Relaxed structures from a DFT study of Rh(CH3C(O)CHC(CH2)O)(C2H4)2 adsorbed on Rh(111) precovered with 15.9 Si per nm²

They can include metastable forms and reference structures, such as a clean host or a free molecule. Learned potentials proposed many of the starting structures, and made any amorphous part.

A slab (C9H14O2Rh101Si25), relaxed in rev-vdW-DF2 with the first 50 atoms held:
151
Lattice="13.4753 0 0 -6.7377 11.67 0 0 0 27.5" pbc="T T F"
Rh 0 1.556 6
Rh 2.695 1.556 6
Rh 5.39 1.556 6
Rh 8.085 1.556 6
Rh 10.78 1.556 6
Rh -1.347 3.89 6
Rh 1.348 3.89 6
Rh 4.043 3.89 6
Rh 6.738 3.89 6
Rh 9.433 3.89 6
Rh -2.695 6.224 6
Rh 0 6.224 6
Rh 2.695 6.224 6
Rh 5.39 6.224 6
Rh 8.085 6.224 6
Rh -4.043 8.558 6
Rh -1.347 8.558 6
Rh 1.348 8.558 6
Rh 4.043 8.558 6
Rh 6.738 8.558 6
Rh -5.39 10.892 6
Rh -2.695 10.892 6
Rh 0 10.892 6
Rh 2.695 10.892 6
Rh 5.39 10.892 6
Rh 1.348 0.778 8.2
Rh 4.043 0.778 8.2
Rh 6.738 0.778 8.2
Rh 9.433 0.778 8.2
Rh 12.128 0.778 8.2
Rh 0 3.112 8.2
Rh 2.695 3.112 8.2
Rh 5.39 3.112 8.2
Rh 8.085 3.112 8.2
Rh 10.78 3.112 8.2
Rh -1.347 5.446 8.2
Rh 1.348 5.446 8.2
Rh 4.043 5.446 8.2
Rh 6.738 5.446 8.2
Rh 9.433 5.446 8.2
Rh -2.695 7.78 8.2
Rh 0 7.78 8.2
Rh 2.695 7.78 8.2
Rh 5.39 7.78 8.2
Rh 8.085 7.78 8.2
Rh -4.043 10.114 8.2
Rh -1.347 10.114 8.2
Rh 1.348 10.114 8.2
Rh 4.043 10.114 8.2
Rh 6.738 10.114 8.2
Rh 1.345 2.339 10.348
Rh -0.007 4.674 10.348
Rh -1.359 6.996 10.345
Rh 0 0.003 10.351
Rh 2.694 0.002 10.358
Rh 5.387 0.002 10.382
Rh 8.077 0.004 10.376
Rh 10.767 0.005 10.354
Rh 4.049 2.341 10.397
Rh 6.715 2.328 10.381
Rh 9.424 2.337 10.355
Rh 12.123 2.337 10.361
Rh 2.699 4.675 10.384
Rh 5.377 4.674 10.39
Rh 8.067 4.673 10.366
Rh 10.774 4.67 10.356
Rh 1.355 6.998 10.376
Rh 4.041 6.991 10.385
Rh 6.727 7.001 10.384
Rh 9.418 6.998 10.367
Rh -2.694 9.341 10.354
Rh -0.004 9.347 10.364
Rh 2.687 9.337 10.353
Rh 5.388 9.335 10.35
Rh 8.077 9.338 10.364
Rh -0.007 1.567 12.644
Rh 2.685 1.552 12.594
Rh 8.092 1.553 12.636
Rh 10.777 1.57 12.632
Rh 6.776 3.845 12.641
Rh -1.356 3.892 12.646
Rh 1.306 3.881 12.595
Rh 9.446 3.885 12.615
Rh -2.697 6.216 12.648
Rh -0.011 6.224 12.604
Rh -4.045 8.546 12.596
Rh -1.341 8.53 12.583
Rh 1.358 8.551 12.617
Rh 4.037 8.608 12.592
Rh 5.383 10.944 12.578
Rh 8.087 6.224 12.701
Rh 5.42 6.295 12.738
Rh 6.738 8.609 12.666
Rh -5.395 10.914 12.651
Rh -2.707 10.873 12.656
Rh 0.003 10.88 12.726
Rh 2.694 10.899 12.659
Rh 5.398 1.519 12.798
Rh 3.978 3.877 12.762
Rh 2.689 6.205 12.804
Si 5.465 4.635 14.307
Si 4.028 7.191 14.481
Si -2.696 9.199 14.496
Si 0.009 9.241 14.536
Si 5.348 9.571 14.501
Si -0.004 0.034 14.595
Si 2.644 0.05 14.568
Si 8.171 0.041 14.584
Si 10.752 0.075 14.593
Si -1.341 2.342 14.602
Si 1.317 2.269 14.572
Si 3.977 2.289 14.586
Si 9.454 2.345 14.586
Si 2.423 4.578 14.578
Si 8.22 4.592 14.556
Si -0.113 4.721 14.574
Si 10.787 4.654 14.601
Si -3.98 6.981 14.61
Si -1.343 6.978 14.566
Si 1.284 7.046 14.584
Si 6.995 7.25 14.575
Si 2.663 9.332 14.608
Si -5.276 9.424 14.568
Si -1.427 11.518 14.559
Si 6.798 2.307 14.682
O 5.272 5.093 15.886
O 2.701 4.661 16.247
C 4.854 6.471 16.183
C 6.189 7.171 16.352
Rh 5.288 2.874 16.48
C -1.3 11.465 16.491
H 6.099 8.195 16.742
H -0.233 11.283 16.702
H -1.845 10.554 16.798
H 6.842 6.585 17.023
C 4.946 1.005 17.242
C 2.789 5.618 17.223
H 3.845 0.992 17.345
C 3.839 6.468 17.259
H 7.654 3.94 17.434
H 0.721 5.689 17.735
C 6.999 3.214 17.923
H 3.899 7.221 18.046
H 7.448 2.239 18.125
C 1.694 5.534 18.23
H 5.394 1.007 18.251
C 5.824 3.608 18.535
H 5.512 4.655 18.538
H 1.669 4.529 18.682
H 1.821 6.284 19.02
H 5.31 2.955 19.244

A slab (C9H14O2Rh101Si25), relaxed in rev-vdW-DF2 with the first 50 atoms held:
151
Lattice="13.4753 0 0 -6.7377 11.67 0 0 0 27.5" pbc="T T F"
Rh 0 1.556 6
Rh 2.695 1.556 6
Rh 5.39 1.556 6
Rh 8.085 1.556 6
Rh 10.78 1.556 6
Rh -1.347 3.89 6
Rh 1.348 3.89 6
Rh 4.043 3.89 6
Rh 6.738 3.89 6
Rh 9.433 3.89 6
Rh -2.695 6.224 6
Rh 0 6.224 6
Rh 2.695 6.224 6
Rh 5.39 6.224 6
Rh 8.085 6.224 6
Rh -4.043 8.558 6
Rh -1.347 8.558 6
Rh 1.348 8.558 6
Rh 4.043 8.558 6
Rh 6.738 8.558 6
Rh -5.39 10.892 6
Rh -2.695 10.892 6
Rh 0 10.892 6
Rh 2.695 10.892 6
Rh 5.39 10.892 6
Rh 1.348 0.778 8.2
Rh 4.043 0.778 8.2
Rh 6.738 0.778 8.2
Rh 9.433 0.778 8.2
Rh 12.128 0.778 8.2
Rh 0 3.112 8.2
Rh 2.695 3.112 8.2
Rh 5.39 3.112 8.2
Rh 8.085 3.112 8.2
Rh 10.78 3.112 8.2
Rh -1.347 5.446 8.2
Rh 1.348 5.446 8.2
Rh 4.043 5.446 8.2
Rh 6.738 5.446 8.2
Rh 9.433 5.446 8.2
Rh -2.695 7.78 8.2
Rh 0 7.78 8.2
Rh 2.695 7.78 8.2
Rh 5.39 7.78 8.2
Rh 8.085 7.78 8.2
Rh -4.043 10.114 8.2
Rh -1.347 10.114 8.2
Rh 1.348 10.114 8.2
Rh 4.043 10.114 8.2
Rh 6.738 10.114 8.2
Rh 13.474 -0.001 10.343
Rh 4.037 2.333 10.34
Rh 9.43 2.332 10.34
Rh 5.389 4.68 10.349
Rh 8.081 4.675 10.346
Rh -5.393 9.339 10.349
Rh 2.693 0.001 10.351
Rh 5.381 0.006 10.352
Rh 10.775 0 10.358
Rh 6.731 2.34 10.36
Rh -1.344 2.357 10.365
Rh 1.342 2.351 10.363
Rh -2.688 4.67 10.381
Rh -0.008 4.681 10.427
Rh 2.674 4.671 10.374
Rh -4.038 6.998 10.374
Rh -1.344 6.992 10.404
Rh 1.332 7.005 10.416
Rh 4.017 7.005 10.393
Rh 6.719 7.003 10.355
Rh -2.688 9.33 10.361
Rh 0.01 9.329 10.366
Rh 2.695 9.341 10.378
Rh 5.379 9.335 10.364
Rh 1.346 11.666 10.359
Rh 4.068 3.873 12.543
Rh 0.019 1.542 12.566
Rh 2.707 1.552 12.604
Rh 8.056 1.561 12.618
Rh 10.794 1.57 12.582
Rh 6.715 3.892 12.647
Rh 9.378 3.864 12.57
Rh 8.041 6.223 12.601
Rh -4.04 8.561 12.598
Rh -1.324 8.609 12.645
Rh 6.76 8.552 12.607
Rh -5.371 10.894 12.633
Rh -2.696 10.901 12.641
Rh -0.018 10.912 12.593
Rh 5.416 10.899 12.606
Rh 5.381 1.563 12.655
Rh 2.665 6.215 12.714
Rh 5.357 6.219 12.682
Rh 1.374 8.639 12.72
Rh 4.065 8.565 12.705
Rh 2.711 10.934 12.705
Rh -1.396 3.895 12.808
Rh 1.343 3.881 12.783
Rh -2.755 6.193 12.752
Rh -0.023 6.245 12.893
Si 7.968 0.057 14.538
Si 10.895 0.151 14.522
Si -1.178 2.243 14.522
Si 1.369 2.176 14.534
Si 9.361 2.208 14.521
Si 2.888 4.56 14.506
Si 9.255 7.05 14.549
Si -1.587 7.191 14.468
Si 5.568 9.318 14.531
Si 2.866 9.451 14.547
Si 2.718 0.009 14.59
Si 5.343 0 14.599
Si 4.037 2.328 14.59
Si 6.673 2.372 14.619
Si 10.419 4.542 14.554
Si -0.022 4.634 14.629
Si 5.366 4.659 14.629
Si 7.952 4.717 14.584
Si 4.003 6.933 14.626
Si 6.671 6.992 14.59
Si 1.394 7.206 14.555
Si -5.318 9.357 14.564
Si -2.735 9.382 14.575
Si 6.763 11.589 14.568
Si 0.001 9.495 14.651
O 1.524 4.778 15.778
O -1.366 6.671 16.066
C -1.003 5.23 16.256
C -2.351 4.559 16.361
Rh 0.351 8.025 16.507
C 2.948 9.667 16.477
H 2.63 10.709 16.648
H 11.207 3.523 16.716
H 4.017 9.613 16.755
H 10.446 5.12 17.024
C 1.248 4.905 17.126
C 2.106 8.719 17.288
H -1.693 9.774 17.305
C -0.054 5.135 17.403
H 2.642 7.764 17.454
H 3.187 5.488 17.798
C -0.776 9.508 17.834
H 2.859 3.748 17.904
C 2.406 4.745 18.035
H -0.075 10.327 18.01
H 1.893 9.172 18.273
H -0.398 5.206 18.437
H -1.516 7.612 18.511
C -0.677 8.31 18.508
H 2.095 4.869 19.08
H 0.109 8.135 19.247

A slab (C9H14O2Rh101Si25), relaxed in rev-vdW-DF2 with the first 50 atoms held:
151
Lattice="13.4753 0 0 -6.7377 11.67 0 0 0 27.5" pbc="T T F"
Rh 0 1.556 6
Rh 2.695 1.556 6
Rh 5.39 1.556 6
Rh 8.085 1.556 6
Rh 10.78 1.556 6
Rh -1.347 3.89 6
Rh 1.348 3.89 6
Rh 4.043 3.89 6
Rh 6.738 3.89 6
Rh 9.433 3.89 6
Rh -2.695 6.224 6
Rh 0 6.224 6
Rh 2.695 6.224 6
Rh 5.39 6.224 6
Rh 8.085 6.224 6
Rh -4.043 8.558 6
Rh -1.347 8.558 6
Rh 1.348 8.558 6
Rh 4.043 8.558 6
Rh 6.738 8.558 6
Rh -5.39 10.892 6
Rh -2.695 10.892 6
Rh 0 10.892 6
Rh 2.695 10.892 6
Rh 5.39 10.892 6
Rh 1.348 0.778 8.2
Rh 4.043 0.778 8.2
Rh 6.738 0.778 8.2
Rh 9.433 0.778 8.2
Rh 12.128 0.778 8.2
Rh 0 3.112 8.2
Rh 2.695 3.112 8.2
Rh 5.39 3.112 8.2
Rh 8.085 3.112 8.2
Rh 10.78 3.112 8.2
Rh -1.347 5.446 8.2
Rh 1.348 5.446 8.2
Rh 4.043 5.446 8.2
Rh 6.738 5.446 8.2
Rh 9.433 5.446 8.2
Rh -2.695 7.78 8.2
Rh 0 7.78 8.2
Rh 2.695 7.78 8.2
Rh 5.39 7.78 8.2
Rh 8.085 7.78 8.2
Rh -4.043 10.114 8.2
Rh -1.347 10.114 8.2
Rh 1.348 10.114 8.2
Rh 4.043 10.114 8.2
Rh 6.738 10.114 8.2
Rh 2.69 0.001 10.349
Rh -0.001 4.665 10.332
Rh 2.697 4.676 10.347
Rh 10.764 4.664 10.349
Rh 8.075 9.346 10.345
Rh 8.079 0.006 10.398
Rh 10.776 0.014 10.389
Rh 13.459 0.013 10.375
Rh 1.34 2.329 10.368
Rh 4.044 2.338 10.352
Rh 6.747 2.325 10.374
Rh 9.428 2.324 10.403
Rh 12.115 2.325 10.384
Rh 5.386 4.673 10.358
Rh 8.081 4.664 10.362
Rh -1.352 7.007 10.356
Rh 1.344 7.022 10.369
Rh 4.037 7.009 10.358
Rh 6.731 6.998 10.354
Rh 9.427 7.005 10.355
Rh -2.695 9.343 10.357
Rh -0.005 9.346 10.391
Rh 2.687 9.345 10.374
Rh 5.379 9.35 10.373
Rh -1.338 11.668 10.382
Rh -1.349 3.947 12.545
Rh 2.711 1.557 12.608
Rh 5.389 1.575 12.617
Rh 1.373 3.904 12.588
Rh 4.046 3.899 12.629
Rh 6.732 3.881 12.608
Rh -2.725 6.232 12.639
Rh 0.01 6.217 12.585
Rh 2.7 6.226 12.63
Rh 8.076 6.225 12.637
Rh -1.395 8.54 12.632
Rh 6.745 8.541 12.586
Rh -4.078 8.566 12.607
Rh -5.386 10.903 12.617
Rh -2.716 10.905 12.622
Rh 2.663 10.853 12.607
Rh 0.011 1.588 12.741
Rh 9.415 3.897 12.652
Rh 5.393 6.221 12.652
Rh 4.037 8.541 12.653
Rh 5.421 10.882 12.718
Rh 8.082 1.525 12.816
Rh 1.322 8.56 12.764
Rh -0.033 10.864 12.841
Rh 10.779 1.594 12.863
Si 3.96 11.52 14.374
Si 1.487 2.374 14.527
Si -1.262 2.64 14.464
Si 0.114 4.714 14.522
Si -1.328 6.871 14.522
Si 5.499 9.199 14.518
Si -2.89 9.361 14.54
Si 0.109 0.021 14.551
Si 2.69 0.014 14.596
Si 5.281 0.155 14.566
Si 4.046 2.387 14.574
Si 6.691 2.389 14.614
Si 9.372 2.48 14.595
Si 5.4 4.649 14.575
Si 2.726 4.687 14.568
Si 8.013 4.712 14.561
Si -2.745 4.792 14.575
Si 1.339 6.92 14.58
Si 4.069 6.907 14.61
Si 6.76 6.977 14.599
Si 9.39 7.043 14.6
Si 2.748 9.051 14.635
Si -0.215 9.154 14.564
Si 8.034 9.354 14.575
Si 1.324 11.522 14.666
O 4.463 11.609 15.977
C 12.516 0.523 16.216
C 12.288 2.038 16.284
C 9.66 2.342 16.505
C -0.367 9.402 16.473
Rh 2.497 10.407 16.503
H -0.799 10.401 16.645
H 9.268 1.345 16.8
H -0.321 2.512 16.765
H -1.11 8.658 16.814
H 9.026 3.091 17.002
C 11.061 2.481 17.08
H 1.283 8.219 17.208
C 0.936 9.266 17.195
H 4.788 9.208 17.421
H 6.497 10.544 17.436
C 6.421 11.64 17.473
H 0.703 0.376 17.552
C 3.804 9.207 17.892
H 3.351 8.221 18.017
O 11.215 2.977 18.184
H 0.82 9.615 18.235
H 12.606 0.277 18.374
C 3.334 10.302 18.599
H 3.928 11.211 18.698
H 2.504 10.204 19.299

A slab (C9H14O2Rh101Si25), relaxed in rev-vdW-DF2 with the first 50 atoms held:
151
Lattice="13.4753 0 0 -6.7377 11.67 0 0 0 27.5" pbc="T T F"
Rh 0 1.556 6
Rh 2.695 1.556 6
Rh 5.39 1.556 6
Rh 8.085 1.556 6
Rh 10.78 1.556 6
Rh -1.347 3.89 6
Rh 1.348 3.89 6
Rh 4.043 3.89 6
Rh 6.738 3.89 6
Rh 9.433 3.89 6
Rh -2.695 6.224 6
Rh 0 6.224 6
Rh 2.695 6.224 6
Rh 5.39 6.224 6
Rh 8.085 6.224 6
Rh -4.043 8.558 6
Rh -1.347 8.558 6
Rh 1.348 8.558 6
Rh 4.043 8.558 6
Rh 6.738 8.558 6
Rh -5.39 10.892 6
Rh -2.695 10.892 6
Rh 0 10.892 6
Rh 2.695 10.892 6
Rh 5.39 10.892 6
Rh 1.348 0.778 8.2
Rh 4.043 0.778 8.2
Rh 6.738 0.778 8.2
Rh 9.433 0.778 8.2
Rh 12.128 0.778 8.2
Rh 0 3.112 8.2
Rh 2.695 3.112 8.2
Rh 5.39 3.112 8.2
Rh 8.085 3.112 8.2
Rh 10.78 3.112 8.2
Rh -1.347 5.446 8.2
Rh 1.348 5.446 8.2
Rh 4.043 5.446 8.2
Rh 6.738 5.446 8.2
Rh 9.433 5.446 8.2
Rh -2.695 7.78 8.2
Rh 0 7.78 8.2
Rh 2.695 7.78 8.2
Rh 5.39 7.78 8.2
Rh 8.085 7.78 8.2
Rh -4.043 10.114 8.2
Rh -1.347 10.114 8.2
Rh 1.348 10.114 8.2
Rh 4.043 10.114 8.2
Rh 6.738 10.114 8.2
Rh -0.001 0.003 10.347
Rh -1.351 2.349 10.338
Rh 9.419 2.341 10.348
Rh 1.331 7.003 10.339
Rh 4.052 7.002 10.348
Rh 4.037 11.666 10.345
Rh 2.694 0.015 10.397
Rh 5.374 0.011 10.384
Rh 8.077 0 10.359
Rh 4.034 2.338 10.394
Rh 6.732 2.343 10.379
Rh 1.357 2.35 10.382
Rh -2.698 4.672 10.361
Rh 0 4.67 10.379
Rh 2.685 4.663 10.371
Rh 5.387 4.66 10.393
Rh 8.063 4.662 10.382
Rh -1.359 7.009 10.364
Rh 6.733 7.007 10.359
Rh 9.421 7.006 10.357
Rh -0.011 9.332 10.352
Rh 2.692 9.33 10.357
Rh 5.386 9.343 10.369
Rh 8.083 9.335 10.356
Rh -2.701 9.354 10.383
Rh -0.021 1.546 12.548
Rh 2.685 6.28 12.533
Rh 8.124 1.521 12.648
Rh 10.779 1.533 12.563
Rh 9.427 3.907 12.607
Rh -2.713 6.232 12.612
Rh 5.397 6.215 12.636
Rh 8.068 6.239 12.626
Rh -0.027 6.258 12.641
Rh -4.046 8.57 12.632
Rh 1.344 8.559 12.643
Rh -5.418 10.889 12.595
Rh 0.004 10.857 12.587
Rh 2.712 10.856 12.609
Rh 5.46 1.532 12.67
Rh -1.366 3.898 12.678
Rh 4.055 3.919 12.686
Rh 4.059 8.548 12.661
Rh -1.372 8.572 12.673
Rh 6.734 8.562 12.674
Rh 5.388 10.886 12.668
Rh 2.705 1.565 12.829
Rh 1.302 3.944 12.779
Rh -2.723 10.916 12.797
Rh 6.753 3.86 12.866
Si 1.188 2.286 14.438
Si 2.725 4.897 14.384
Si 12.041 2.215 14.467
Si 4.231 2.319 14.468
Si 9.559 2.338 14.483
Si 1.407 11.453 14.535
Si 13.386 0.01 14.611
Si 6.947 2.13 14.589
Si 10.687 4.684 14.57
Si -0.227 4.825 14.578
Si 8.118 4.836 14.593
Si -4.033 7.039 14.55
Si -1.444 7.028 14.603
Si 4.091 6.997 14.588
Si 6.699 7.015 14.602
Si 1.317 7.099 14.575
Si -2.719 9.346 14.64
Si -0.015 9.268 14.598
Si 2.758 9.256 14.607
Si 8.099 9.282 14.593
Si 5.414 9.359 14.634
Si -1.194 11.545 14.579
Si -4.302 11.623 14.595
Si 3.999 11.625 14.594
Si 5.395 4.696 14.683
O 2.47 4.285 15.949
C 1.441 3.209 16.143
O 2.786 0.29 16.235
C 0.19 4.067 16.345
C 7.184 2.301 16.509
Rh 4.426 3.434 16.509
H 7.665 3.279 16.681
H -0.676 3.493 16.704
H 7.917 1.524 16.798
H 0.404 4.886 17.054
H 5.458 1.201 17.204
C 2.479 1.094 17.273
C 5.889 2.218 17.26
C 1.929 2.353 17.264
H 5.122 6.028 17.348
C 5.252 5.074 17.863
H 6.284 4.791 18.08
H 6.044 2.477 18.324
H 1.774 2.773 18.264
H 3.908 0.133 18.544
C 4.187 4.47 18.499
H 3.199 4.933 18.475
C 2.848 0.429 18.566
H -4.478 11.175 18.678
H 4.341 3.684 19.242
H 2.668 1.08 19.43
